Relaxed structures from a DFT study of interstitial P in HfZrO4 (P21)

They can include metastable forms and reference structures, such as a clean host or a free molecule. Learned potentials proposed many of the starting structures, and made any amorphous part.

A periodic cell (Hf16O64PZr16, charge +5), relaxed in DD-RSH-CAM:
97
Lattice="-0.0046 0 10.5321 10.0993 0 5.2652 -0.0023 10.1551 5.266" pbc="T T T"
Zr 1.147 2.467 2.538
O 2.692 3.196 3.553
O 5.086 1.244 3.718
O 0.104 1.232 3.773
O 0.232 6.299 3.777
O 0.057 3.77 4.123
O 2.686 0.629 4.241
O 5.057 3.693 4.552
O 2.674 6.041 4.679
Hf 3.635 2.17 5.204
Hf 1.083 5.054 5.499
O 2.299 3.455 6.073
O 2.313 8.553 6.064
O 7.467 3.318 6.153
O 5.011 1.178 6.383
O 9.959 1.245 6.421
O 4.892 6.31 6.408
O 2.43 0.961 6.793
O 7.359 0.668 7.011
O 7.401 5.979 7.106
O 5.213 3.839 7.208
O 2.159 5.83 7.266
Zr 1.2 2.507 7.671
Zr 1.19 7.582 7.699
Zr 6.254 7.613 7.699
Zr 6.458 2.335 7.765
Zr 3.852 10.126 7.893
Zr 3.856 5.015 8.046
Zr 8.961 5.077 8.051
O 2.773 3.235 8.649
O 2.859 8.306 8.591
O 7.883 8.451 8.633
O 7.644 3.58 8.86
O 0.138 1.228 9.004
O 5.093 1.375 9.03
O 5.225 6.339 8.967
O 0.172 6.301 9.092
O 5.227 8.914 9.216
O 0.092 3.754 9.333
O 0.143 8.829 9.299
O 2.686 0.619 9.473
O 7.739 0.958 9.556
O 7.974 5.964 9.708
O 2.901 5.755 10.027
O 4.62 4.123 10.065
Hf 3.616 2.153 10.318
Hf 8.952 7.646 10.312
Hf 3.923 7.713 10.265
Hf 8.855 2.515 10.406
Hf 6.284 0.028 10.639
Hf 0.99 5.037 10.582
Hf 6.484 5.05 10.574
Hf 1.139 10.045 10.642
Hf 6.306 10.062 10.588
O 2.562 3.694 11.217
O 7.291 8.342 11.241
O 7.185 3.321 11.336
P 3.728 4.904 11.267
O 2.271 8.393 11.264
O 4.823 6.157 11.406
O 9.957 1.217 11.634
O 4.947 1.303 11.64
O 9.891 6.349 11.719
O 4.92 8.759 11.866
O 9.963 8.873 11.892
O 2.405 1.127 12.007
O 0.012 3.8 11.986
O 9.888 3.765 11.991
O 7.315 0.882 12.318
O 4.687 4.041 12.363
O 2.724 5.649 12.386
O 7.218 5.835 12.353
Zr 6.203 2.502 13.038
Zr 1.248 7.626 13.03
Zr 6.277 7.578 13.011
Zr 3.918 10.092 13.176
Zr 8.843 5.063 13.332
Zr 8.936 10.07 13.259
O 2.921 8.345 13.843
O 7.893 8.344 13.891
O 7.752 3.366 13.972
Zr 3.809 4.913 14.039
O 5.236 6.349 14.398
O 0.228 8.841 14.527
O 5.263 8.959 14.518
O 7.84 0.807 14.931
O 7.895 5.833 15.067
Hf 8.89 2.442 15.572
Hf 8.901 7.565 15.648
Hf 3.93 7.697 15.637
Hf 1.123 10.105 15.892
Hf 6.323 4.989 16.136
O 7.363 8.532 16.52
O 10.073 6.341 16.991
O 4.943 8.894 17.137
O 10.005 8.848 17.223
Zr 8.891 10.125 18.486

A periodic cell (Hf16O64PZr16, charge +4, net moment 1 μB), relaxed in DD-RSH-CAM:
97
Lattice="-0.0046 0 10.5321 10.0993 0 5.2652 -0.0023 10.1551 5.266" pbc="T T T"
O 2.164 0.687 1.83
Zr 1.153 2.603 2.513
O 2.86 3.249 3.379
O 0.16 6.351 3.843
O 0.184 1.282 3.853
O 5.288 1.331 3.979
O 0.191 3.828 4.056
O 7.925 0.755 4.55
O 2.825 5.807 4.495
O 2.771 0.855 4.701
Hf 3.887 2.627 5.184
Hf 1.159 5.098 5.443
Hf 6.28 0.02 5.497
O 7.235 3.309 6.014
O 2.379 8.75 5.975
O 2.216 3.383 6.066
O 4.909 6.392 6.422
O 4.854 1.278 6.512
O 9.838 1.32 6.516
O 4.879 3.834 6.707
O 2.231 5.99 7.114
O 7.211 0.746 7.222
O 7.251 5.855 7.177
O 2.148 0.745 7.317
Zr 1.152 2.57 7.734
Zr 6.26 7.55 7.749
Zr 6.223 2.551 7.769
Zr 1.149 7.626 7.823
Zr 3.837 5.11 8.025
Zr 8.91 0.014 8.098
Zr 8.921 5.084 8.056
O 7.902 3.305 8.642
O 7.868 8.358 8.605
Zr 3.874 10.149 8.559
O 2.836 3.264 8.662
O 2.833 8.358 8.701
O 0.142 1.296 9.127
O 0.164 6.381 9.11
O 5.176 6.351 9.064
O 5.148 1.288 9.158
O 0.149 3.831 9.325
O 5.227 3.848 9.317
O 0.148 8.909 9.373
O 5.24 8.86 9.373
O 7.915 0.778 9.813
O 2.827 5.788 9.789
O 7.878 5.837 9.791
O 2.926 0.539 10.082
Hf 3.881 2.677 10.343
Hf 8.925 2.572 10.361
Hf 3.841 7.519 10.414
Hf 8.874 7.565 10.354
Hf 0.818 0.038 10.632
Hf 6.261 5.042 10.7
Hf 1.16 5.068 10.706
Hf 1.102 10.145 10.784
O 2.185 3.28 11.281
O 7.239 3.263 11.279
O 2.195 8.398 11.281
O 7.277 8.392 11.27
O 4.517 1.117 11.735
O 4.892 6.283 11.708
O 9.935 6.391 11.745
O 9.867 1.289 11.77
O 4.877 3.72 11.945
O 9.909 3.842 11.94
O 4.872 8.86 11.928
O 9.965 8.91 11.956
O 7.075 0.73 12.432
O 2.195 5.834 12.411
O 7.263 5.822 12.418
Zr 1.165 7.602 12.98
Zr 6.269 7.609 12.97
Zr 6.27 2.566 13.073
Zr 3.896 10.101 13.237
Zr 8.816 0.004 13.301
Zr 3.838 5.022 13.29
Zr 8.918 5.111 13.32
O 7.882 3.312 13.909
O 2.838 8.343 13.875
O 7.912 8.378 13.902
O 5.206 6.329 14.311
O 5.263 8.875 14.478
O 5.208 3.844 14.605
O 0.08 8.878 14.586
O 7.889 5.846 15.068
Hf 3.925 7.49 15.449
Hf 8.885 2.594 15.647
Hf 8.884 7.614 15.646
Hf 6.279 10.142 15.868
Hf 6.244 5.075 15.958
O 7.168 8.392 16.517
P 3.336 10.062 16.765
O 4.647 8.997 16.883
O 9.918 6.358 16.988
O 9.922 3.83 17.227
O 9.878 8.893 17.24

A periodic cell (Hf16O64PZr16, charge +3), relaxed in DD-RSH-CAM:
97
Lattice="-0.0046 0 10.5321 10.0993 0 5.2652 -0.0023 10.1551 5.266" pbc="T T T"
O 2.015 0.456 1.952
P 0.952 1.524 2.352
Zr 3.928 0.006 2.871
O 3.129 3.243 3.316
O 0.143 1.033 3.598
O 0.19 6.177 3.737
O 5.26 1.278 3.892
O 0.134 3.747 4.194
O 2.828 0.772 4.523
O 2.828 5.712 4.469
O 7.923 0.76 4.575
Hf 3.891 2.548 5.132
Hf 6.233 0.029 5.434
Hf 1.169 5.085 5.578
O 2.166 8.269 5.946
O 2.224 3.299 5.997
O 7.282 3.315 6.049
O 10.033 1.221 6.43
O 4.871 1.275 6.485
O 4.854 6.34 6.474
O 4.897 3.808 6.7
O 2.196 0.695 7.176
O 7.217 0.763 7.174
O 2.191 5.845 7.193
O 7.233 5.912 7.159
Zr 1.191 2.487 7.718
Zr 6.193 7.656 7.726
Zr 6.189 2.527 7.759
Zr 1.173 7.637 7.75
Zr 8.74 5.043 8.059
Zr 3.877 5.074 8.058
O 2.833 3.289 8.621
O 2.838 8.407 8.644
O 7.857 3.297 8.666
O 7.85 8.384 8.659
O 0.142 6.311 9.023
O 0.152 1.189 9.052
O 5.197 1.27 9.134
O 5.222 6.362 9.11
O 0.166 3.761 9.31
O 5.194 3.817 9.343
O 5.212 8.919 9.319
O 0.123 8.801 9.377
O 2.826 0.749 9.849
O 7.877 0.717 9.784
O 7.861 5.85 9.812
O 2.845 5.893 9.758
Hf 3.866 7.618 10.334
Hf 8.847 2.488 10.393
Hf 3.824 2.557 10.377
Hf 8.863 7.578 10.369
Hf 1.153 5.112 10.487
Hf 6.18 0.002 10.711
Hf 6.21 5.063 10.691
Hf 1.221 10.042 10.719
O 2.231 3.42 11.226
O 7.282 3.313 11.282
O 2.211 8.31 11.284
O 7.302 8.441 11.336
O 9.97 1.238 11.606
O 9.883 6.349 11.718
O 4.865 6.37 11.742
O 4.802 1.277 11.789
O 4.872 8.899 11.937
O 9.919 8.872 11.939
O 4.947 3.824 11.956
O 9.943 3.79 12.003
O 7.229 0.772 12.421
O 2.246 5.687 12.428
O 7.189 5.826 12.447
Zr 6.234 2.53 13.016
Zr 1.165 7.557 12.998
Zr 6.177 7.627 12.973
Zr 1.453 3.928 13.186
Zr 8.861 5.056 13.3
Zr 8.692 9.907 13.306
Zr 3.865 10.143 13.337
Zr 4.136 5.124 13.36
O 7.909 3.254 13.907
O 7.842 8.244 13.943
O 2.824 8.356 13.911
O 5.283 6.393 14.435
O 5.323 3.841 14.611
O 0.133 8.754 14.56
O 5.194 8.893 14.599
O 7.934 5.764 15.108
Hf 8.894 2.562 15.607
Hf 3.859 7.586 15.634
Hf 8.898 7.563 15.689
Hf 1.187 9.97 15.78
Hf 6.257 5.071 15.997
O 7.242 8.409 16.548
O 10.029 6.381 16.914
O 9.879 3.91 17.197
O 4.831 8.893 17.215
O 9.934 8.87 17.266
Zr 8.864 10.122 18.566

A periodic cell (Hf16O64PZr16, charge +2, net moment 1 μB), relaxed in DD-RSH-CAM:
97
Lattice="-0.0046 0 10.5321 10.0993 0 5.2652 -0.0023 10.1551 5.266" pbc="T T T"
O 2.237 0.871 1.855
Zr 1.141 2.54 2.545
Zr 3.855 0.003 2.749
O 2.836 3.282 3.344
O 5.2 1.249 3.802
O 0.194 1.277 3.825
O 0.14 6.348 3.879
O 0.182 3.819 4.111
O 2.848 0.73 4.516
O 2.824 5.865 4.56
Hf 3.865 2.494 5.105
Hf 1.171 5.076 5.468
O 2.237 3.326 6.002
O 7.27 3.287 5.969
O 2.23 8.425 6.031
O 4.909 1.261 6.43
O 4.865 6.325 6.449
O 9.961 1.297 6.452
O 4.9 3.785 6.672
O 7.287 0.736 7.134
O 2.22 0.769 7.147
O 7.154 5.749 7.243
O 2.206 5.836 7.248
Zr 1.209 2.53 7.731
Zr 6.306 2.527 7.687
Zr 1.18 7.642 7.732
Zr 6.215 7.571 7.771
Zr 8.926 0.007 8.049
Zr 3.91 4.993 7.953
Zr 8.848 5.077 8.146
O 7.996 3.219 8.601
O 2.922 3.255 8.593
O 7.906 8.344 8.622
O 2.844 8.366 8.659
O 5.251 1.216 9.046
O 0.18 1.266 9.095
O 5.047 6.319 9.121
O 0.111 6.384 9.123
O 5.433 3.711 9.228
O 0.119 3.807 9.347
O 0.17 8.904 9.324
O 5.25 8.894 9.323
O 7.925 0.72 9.808
O 2.85 0.778 9.769
O 7.832 5.844 9.83
O 2.617 5.829 10.003
Hf 4.056 2.418 10.227
Hf 8.933 2.513 10.381
Hf 8.912 7.619 10.373
Hf 3.912 7.751 10.383
Hf 1.192 0.01 10.692
Hf 6.213 5.008 10.727
Hf 0.713 5.17 10.725
Hf 1.194 10.137 10.702
Hf 6.254 10.152 10.687
P 3.304 4.78 10.967
O 2.258 3.569 11.134
O 7.323 3.308 11.264
O 2.214 8.381 11.295
O 7.251 8.382 11.264
O 4.926 1.211 11.673
O 9.964 1.274 11.723
O 4.858 6.393 11.723
O 9.925 6.36 11.75
O 4.876 8.897 11.936
O 9.964 3.814 11.99
O 9.938 8.906 11.952
O 5.036 3.706 12.091
O 7.288 0.707 12.407
O 2.042 5.776 12.441
O 7.214 5.836 12.445
Zr 6.303 2.453 13.037
Zr 1.166 7.621 13.043
Zr 6.228 7.619 12.998
Zr 8.869 5.072 13.29
Zr 3.846 10.128 13.302
Zr 3.889 5.049 13.468
O 7.901 3.3 13.893
O 2.839 8.362 13.904
O 7.879 8.387 13.896
O 5.245 6.351 14.397
O 0.171 8.889 14.611
O 5.206 8.872 14.594
O 5.187 3.804 14.663
O 7.88 0.771 15.027
O 7.925 5.82 15.101
Hf 8.894 2.49 15.611
Hf 8.863 7.681 15.608
Hf 3.876 7.624 15.654
Hf 6.243 5.072 15.963
Hf 6.263 10.09 15.954
O 7.214 8.322 16.545
O 9.716 6.421 17.091
O 9.9 3.821 17.247
O 4.877 8.849 17.245
O 9.942 8.896 17.217
Zr 8.938 10.13 18.581

A periodic cell (Hf16O64PZr16, charge +1), relaxed in DD-RSH-CAM:
97
Lattice="-0.0046 0 10.5321 10.0993 0 5.2652 -0.0023 10.1551 5.266" pbc="T T T"
O 2.225 0.842 1.87
Zr 1.15 2.546 2.525
Zr 3.858 0.002 2.753
O 2.837 3.269 3.336
O 5.201 1.245 3.797
O 0.198 1.28 3.818
O 0.096 6.37 3.91
O 0.191 3.829 4.104
O 2.852 0.729 4.521
O 2.8 5.883 4.582
Hf 3.87 2.508 5.097
Hf 1.17 5.082 5.471
O 2.226 3.32 5.986
O 7.273 3.299 5.956
O 2.224 8.415 6.033
O 4.914 1.268 6.419
O 9.964 1.297 6.443
O 4.86 6.33 6.449
O 4.888 3.795 6.666
O 7.294 0.735 7.126
O 2.216 0.771 7.148
O 7.148 5.747 7.237
O 2.201 5.822 7.273
Zr 1.202 2.536 7.727
Zr 6.313 2.529 7.666
Zr 1.185 7.639 7.742
Zr 6.211 7.568 7.766
Zr 8.927 0.009 8.049
Zr 3.907 4.984 7.996
Zr 8.851 5.085 8.136
O 2.935 3.226 8.563
O 8.018 3.211 8.582
O 7.897 8.351 8.624
O 2.846 8.358 8.66
O 5.257 1.205 9.03
O 0.177 1.275 9.088
O 5.059 6.319 9.107
O 0.123 6.388 9.15
O 5.484 3.693 9.192
O 0.171 8.906 9.326
O 5.243 8.888 9.328
O 0.138 3.824 9.357
O 7.927 0.718 9.808
O 2.85 0.762 9.769
O 7.823 5.845 9.82
O 2.654 5.814 10.058
Hf 4.053 2.431 10.202
Hf 8.942 2.517 10.368
Hf 8.904 7.619 10.383
Hf 3.907 7.731 10.391
Hf 1.196 0.007 10.695
Hf 6.215 4.995 10.713
Hf 1.196 10.137 10.704
Hf 6.253 10.151 10.682
Hf 0.774 5.182 10.763
P 3.398 4.712 11.007
O 2.275 3.498 11.134
O 7.332 3.292 11.255
O 2.215 8.391 11.296
O 7.249 8.394 11.266
O 4.919 1.218 11.668
O 9.964 1.279 11.719
O 4.923 6.417 11.688
O 9.927 6.366 11.768
O 4.872 8.9 11.941
O 9.96 3.818 11.989
O 9.939 8.904 11.963
O 5.064 3.712 12.096
O 7.281 0.703 12.408
O 7.24 5.832 12.435
O 1.903 5.827 12.555
Zr 6.308 2.457 13.043
Zr 6.223 7.602 12.995
Zr 1.151 7.617 13.059
Zr 8.883 5.081 13.305
Zr 3.843 10.124 13.303
Zr 3.828 5.056 13.417
O 7.918 3.302 13.887
O 2.831 8.374 13.912
O 7.883 8.389 13.888
O 5.223 6.353 14.378
O 0.149 8.904 14.629
O 5.206 8.87 14.596
O 5.192 3.797 14.656
O 7.874 0.787 15.024
O 7.898 5.838 15.081
Hf 8.908 2.507 15.609
Hf 3.871 7.615 15.646
Hf 8.857 7.682 15.61
Hf 6.217 5.078 15.947
Hf 6.255 10.096 15.951
O 7.205 8.324 16.54
O 9.679 6.415 17.077
O 9.907 3.82 17.239
O 4.874 8.853 17.246
O 9.927 8.901 17.214
Zr 8.931 10.133 18.583

A periodic cell (Hf16O64PZr16, net moment 1 μB), relaxed in DD-RSH-CAM:
97
Lattice="-0.0046 0 10.5321 10.0993 0 5.2652 -0.0023 10.1551 5.266" pbc="T T T"
O 2.081 0.499 2.052
Zr 1.14 2.501 2.546
O 2.857 3.27 3.293
O 5.221 1.258 3.82
O 0.167 1.301 3.864
O 0.155 6.391 3.873
O 0.188 3.845 4.08
O 2.852 0.776 4.553
O 2.862 5.821 4.554
Hf 3.875 2.534 5.113
Hf 1.179 0.033 5.438
Hf 6.26 0.005 5.406
Hf 1.185 5.113 5.441
O 2.18 8.331 5.948
O 2.204 3.317 5.964
O 7.302 3.338 5.987
O 4.906 1.27 6.413
O 9.902 1.316 6.499
O 4.857 6.35 6.473
O 4.891 3.814 6.724
O 7.27 0.76 7.133
O 2.191 0.77 7.176
O 2.187 5.819 7.198
O 7.18 5.792 7.235
Zr 1.183 2.58 7.715
Zr 6.297 2.561 7.685
Zr 1.21 7.684 7.707
Zr 6.209 7.59 7.783
Zr 8.917 0.033 8.042
Zr 3.847 5.043 8.073
Zr 8.891 5.112 8.103
Zr 3.861 10.128 8.078
O 2.908 3.187 8.558
O 7.988 3.255 8.588
O 2.884 8.348 8.623
O 7.899 8.394 8.631
O 5.31 1.156 8.974
O 0.211 1.342 9.141
O 5.152 6.304 9.127
O 0.072 6.491 9.058
O 5.359 3.722 9.302
O 0.182 3.929 9.347
O 5.22 8.869 9.345
O 0.165 8.952 9.324
O 2.946 0.525 9.756
O 7.926 0.74 9.822
O 7.879 5.84 9.823
O 2.7 5.951 9.787
Hf 4.052 2.235 10.156
Hf 8.937 2.558 10.375
Hf 3.833 7.607 10.375
Hf 8.916 7.635 10.375
Hf 1.208 0.039 10.74
Hf 6.216 5.019 10.737
Hf 0.855 5.412 10.668
P 2.756 4.03 11.06
O 2.254 2.483 11.241
O 7.324 3.295 11.259
O 2.195 8.449 11.259
O 7.263 8.404 11.256
O 4.939 1.251 11.695
O 9.945 1.334 11.749
O 4.836 6.333 11.724
O 9.938 6.389 11.73
O 4.899 8.861 11.931
O 9.92 8.919 11.943
O 9.945 3.862 11.963
O 5.181 3.892 12.201
O 7.282 0.72 12.425
O 7.266 5.893 12.421
O 2.094 6.011 12.474
Zr 6.221 7.612 12.995
Zr 1.149 7.695 13.039
Zr 6.313 2.512 13.076
Zr 3.847 10.065 13.234
Zr 3.843 5.088 13.34
Zr 8.897 5.13 13.295
Zr 8.934 0.041 13.354
O 7.948 3.34 13.901
O 2.889 8.306 13.853
O 7.864 8.428 13.893
O 5.236 6.343 14.37
O 5.234 8.851 14.598
O 0.165 8.951 14.627
O 5.196 3.807 14.703
O 7.891 0.846 15.049
O 7.897 5.874 15.094
Hf 8.97 2.6 15.636
Hf 3.876 7.611 15.625
Hf 8.852 7.729 15.601
Hf 6.219 5.098 15.974
Hf 6.276 10.092 15.965
O 7.206 8.342 16.549
O 9.72 6.513 17.097
O 10.019 3.894 17.207
O 4.871 8.875 17.241
O 9.908 8.982 17.211

A periodic cell (Hf16O64PZr16, charge -1), relaxed in DD-RSH-CAM:
97
Lattice="-0.0046 0 10.5321 10.0993 0 5.2652 -0.0023 10.1551 5.266" pbc="T T T"
P 1.68 0.311 1.864
Zr 1.089 2.648 2.499
O 2.709 3.487 3.529
O 0.161 6.301 3.807
O 5.243 1.25 3.862
O 0.193 1.353 4.042
O 0.091 3.839 4.103
O 7.888 0.741 4.537
O 2.869 0.687 4.594
Hf 3.829 2.52 5.082
Hf 1.208 5.074 5.424
Hf 1.136 0.034 5.451
O 2.154 8.037 5.854
O 2.187 3.255 6.045
O 7.232 3.272 5.976
O 4.835 1.262 6.448
O 4.872 6.301 6.435
O 4.878 3.775 6.724
O 9.441 1.597 6.786
O 7.118 0.622 7.214
O 2.152 0.727 7.219
O 2.157 5.735 7.204
O 7.217 5.798 7.164
Zr 6.246 2.507 7.749
Zr 6.211 7.567 7.716
Zr 1.188 7.656 7.682
Zr 1.169 2.544 7.773
Zr 3.935 0.052 8.003
Zr 8.989 0.074 8.04
Zr 3.829 5.021 8.089
Zr 8.877 5.077 8.079
Zr 3.939 10.02 8.161
O 2.949 8.152 8.601
O 7.812 8.351 8.595
O 2.843 3.24 8.667
O 7.851 3.32 8.662
O 5.258 1.26 9.061
O 5.211 6.303 9.087
O 0.152 6.362 9.059
O 0.198 1.176 9.175
O 0.154 3.787 9.331
O 0.168 8.905 9.287
O 5.174 3.779 9.402
O 5.221 8.844 9.366
O 2.975 0.766 9.79
O 7.916 0.771 9.792
O 2.853 5.774 9.833
O 7.853 5.833 9.816
Hf 8.913 2.551 10.411
Hf 3.847 7.543 10.378
Hf 8.867 7.575 10.351
Hf 3.823 2.52 10.481
Hf 6.205 5.039 10.7
Hf 1.14 5.095 10.668
Hf 6.234 10.14 10.717
O 7.208 8.329 11.22
O 2.175 8.364 11.23
O 7.242 3.315 11.292
O 2.151 3.405 11.264
O 5.071 1.28 11.616
O 4.884 6.312 11.716
O 9.918 6.349 11.699
O 9.878 1.294 11.829
O 9.911 8.929 11.791
O 4.842 3.772 12.019
O 9.929 3.815 11.968
O 4.836 8.847 11.958
O 7.247 0.704 12.425
O 7.244 5.828 12.437
O 2.198 5.897 12.412
O 2.865 1.477 12.58
Zr 1.101 7.582 12.877
Zr 6.22 2.499 12.994
Zr 6.245 7.611 12.976
Zr 3.817 5.054 13.342
Zr 8.9 5.068 13.308
O 7.9 8.362 13.847
O 7.88 3.28 13.878
O 2.658 8.561 13.979
O 5.207 6.335 14.338
O 0.01 8.724 14.37
O 5.185 8.872 14.547
O 5.182 3.787 14.614
O 7.881 5.814 15.064
O 2.86 5.858 15.058
Hf 1.429 9.725 15.343
Hf 8.898 2.502 15.638
Hf 3.941 7.537 15.62
Hf 8.887 7.632 15.56
Hf 6.257 10.132 15.891
Hf 6.234 5.02 15.957
O 7.209 8.324 16.474
O 9.898 6.41 16.947
O 9.866 8.921 17.121
O 9.93 3.956 17.225
O 4.846 8.857 17.198
Zr 8.863 10.15 18.569

A periodic cell (Hf16O64PZr16, charge -2, net moment 1 μB), relaxed in DD-RSH-CAM:
97
Lattice="-0.0046 0 10.5321 10.0993 0 5.2652 -0.0023 10.1551 5.266" pbc="T T T"
O 1.896 0.334 2.069
Zr 3.782 0.056 2.821
Zr 1.233 2.467 2.751
O 3.277 2.07 2.974
O 2.296 4.034 3.598
O 0.145 6.333 3.765
O 5.387 1.237 3.881
O 0.158 1.243 3.974
O 7.959 0.755 4.571
O 2.927 0.479 4.736
Hf 3.829 2.444 4.949
Hf 1.27 4.994 5.255
Hf 6.233 0.008 5.395
O 2.152 3.13 5.911
O 7.211 3.313 5.892
O 2.144 8.352 5.907
O 4.848 1.323 6.4
O 4.847 6.425 6.42
O 9.798 1.311 6.566
O 4.853 3.881 6.589
O 7.198 0.725 7.143
O 2.153 5.74 7.091
O 7.161 5.804 7.148
O 2.108 0.703 7.244
Zr 6.228 2.586 7.595
Zr 1.163 7.656 7.626
Zr 1.188 2.571 7.716
Zr 6.187 7.642 7.736
Zr 3.844 0.019 8.007
Zr 8.914 0.034 8.024
Zr 3.829 5.101 7.994
Zr 8.849 5.059 8.034
O 2.975 3.214 8.478
O 2.853 8.267 8.55
O 7.865 3.215 8.568
O 7.881 8.396 8.586
O 5.307 1.26 8.989
O 0.112 6.413 9.028
O 5.168 6.375 9.078
O 0.195 1.337 9.153
O 5.324 3.876 9.205
O 0.154 3.896 9.297
O 0.135 8.904 9.298
O 5.186 8.892 9.301
O 10.048 3.8 9.397
O 2.793 5.854 9.73
O 2.999 0.572 9.841
O 7.908 0.721 9.802
O 7.837 5.868 9.772
Hf 4.214 2.485 10.215
Hf 3.799 7.646 10.307
Hf 8.922 7.619 10.329
Hf 8.834 2.522 10.418
Hf 1.058 5.314 10.647
Hf 1.193 0.075 10.73
Hf 6.186 5.147 10.676
Hf 1.119 10.13 10.744
P 2.031 3.01 11.032
O 7.184 3.335 11.229
O 2.1 8.326 11.204
O 7.22 8.34 11.198
O 9.913 6.349 11.649
O 5.002 1.288 11.653
O 4.838 6.409 11.687
O 9.891 1.312 11.792
O 4.821 3.861 11.876
O 4.862 8.924 11.913
O 9.848 8.886 11.892
O 9.931 3.82 11.956
O 2.165 5.961 12.324
O 7.28 0.782 12.419
O 7.204 5.838 12.409
Zr 6.204 7.657 12.948
Zr 6.17 2.568 13
Zr 1.147 7.672 13.003
Zr 8.902 5.094 13.25
Zr 3.773 5.196 13.322
Zr 8.911 0.059 13.36
O 7.881 3.297 13.847
O 2.886 8.378 13.784
O 7.871 8.384 13.836
O 5.209 6.387 14.333
O 5.102 3.844 14.504
O 5.255 8.919 14.543
O 0.174 8.922 14.587
O 7.868 5.854 15.038
O 2.842 6.085 15.063
Hf 3.861 7.74 15.6
Hf 8.861 7.652 15.563
Hf 8.952 2.59 15.653
Hf 6.163 5.121 15.91
Hf 6.267 10.114 15.95
O 7.212 8.352 16.5
O 9.82 6.467 16.981
O 9.816 3.92 17.187
O 9.887 8.946 17.22
O 4.862 8.951 17.213

A periodic cell (Hf16O64PZr16, charge -3), relaxed in DD-RSH-CAM:
97
Lattice="-0.0046 0 10.5321 10.0993 0 5.2652 -0.0023 10.1551 5.266" pbc="T T T"
O 1.914 0.328 2.081
Zr 1.321 2.468 2.737
Zr 3.8 0.051 2.837
O 3.319 2.057 3.022
O 2.326 4.031 3.613
O 0.149 6.345 3.763
O 5.404 1.236 3.907
O 0.171 1.257 3.966
O 7.956 0.734 4.576
O 2.941 0.462 4.758
Hf 3.842 2.445 4.98
Hf 1.276 4.988 5.256
Hf 6.244 0.012 5.409
O 2.148 3.122 5.913
O 7.221 3.299 5.901
O 2.144 8.354 5.907
O 4.845 1.323 6.425
O 4.856 6.427 6.406
O 9.748 1.282 6.578
O 4.872 3.885 6.594
O 2.153 5.739 7.092
O 7.167 5.813 7.144
O 7.173 0.716 7.172
O 2.107 0.708 7.263
Zr 6.225 2.587 7.621
Zr 1.165 7.664 7.622
Zr 6.189 7.642 7.723
Zr 1.186 2.58 7.75
Zr 3.852 0.024 8.015
Zr 8.92 0.043 8.035
Zr 3.834 5.098 7.994
Zr 8.857 5.071 8.034
O 3.004 3.226 8.426
O 7.855 3.237 8.58
O 2.863 8.251 8.551
O 7.887 8.38 8.581
O 5.287 1.283 9.026
O 0.121 6.426 9.026
O 0.129 1.319 9.093
O 5.173 6.379 9.071
O 5.298 3.878 9.231
O 0.06 3.953 9.218
O 0.141 8.917 9.301
O 5.191 8.892 9.304
O 10.059 3.817 9.379
O 2.801 5.82 9.743
O 7.906 0.736 9.805
O 7.84 5.874 9.779
O 3.025 0.507 9.851
Hf 4.142 2.504 10.266
Hf 3.8 7.642 10.312
Hf 8.934 7.633 10.325
Hf 8.854 2.538 10.408
Hf 1.06 5.243 10.638
Hf 1.192 0.116 10.733
Hf 6.189 5.142 10.672
Hf 1.119 10.145 10.746
P 1.88 2.87 10.945
O 7.197 3.341 11.232
O 2.104 8.328 11.202
O 7.228 8.342 11.197
O 9.914 6.353 11.645
O 4.98 1.29 11.669
O 4.834 6.409 11.678
O 9.89 1.315 11.779
O 9.935 3.822 11.933
O 4.831 3.869 11.895
O 4.863 8.921 11.914
O 9.855 8.888 11.893
O 2.162 5.944 12.321
O 7.262 0.784 12.418
O 7.184 5.846 12.408
Zr 6.21 7.657 12.948
Zr 6.168 2.575 13.011
Zr 1.155 7.667 12.99
Zr 8.904 5.106 13.23
Zr 8.893 0.053 13.344
Zr 3.777 5.196 13.316
O 7.847 3.307 13.846
O 2.9 8.36 13.768
O 7.881 8.378 13.832
O 5.207 6.388 14.324
O 5.1 3.848 14.52
O 5.267 8.922 14.539
O 0.184 8.93 14.582
O 7.865 5.871 15.031
O 2.84 6.09 15.065
Hf 3.855 7.749 15.593
Hf 8.874 7.651 15.562
Hf 8.995 2.593 15.653
Hf 6.18 5.11 15.904
Hf 6.253 10.139 15.945
O 7.221 8.372 16.496
O 9.837 6.459 16.968
O 9.773 3.943 17.175
O 9.891 8.944 17.213
O 4.866 8.953 17.212
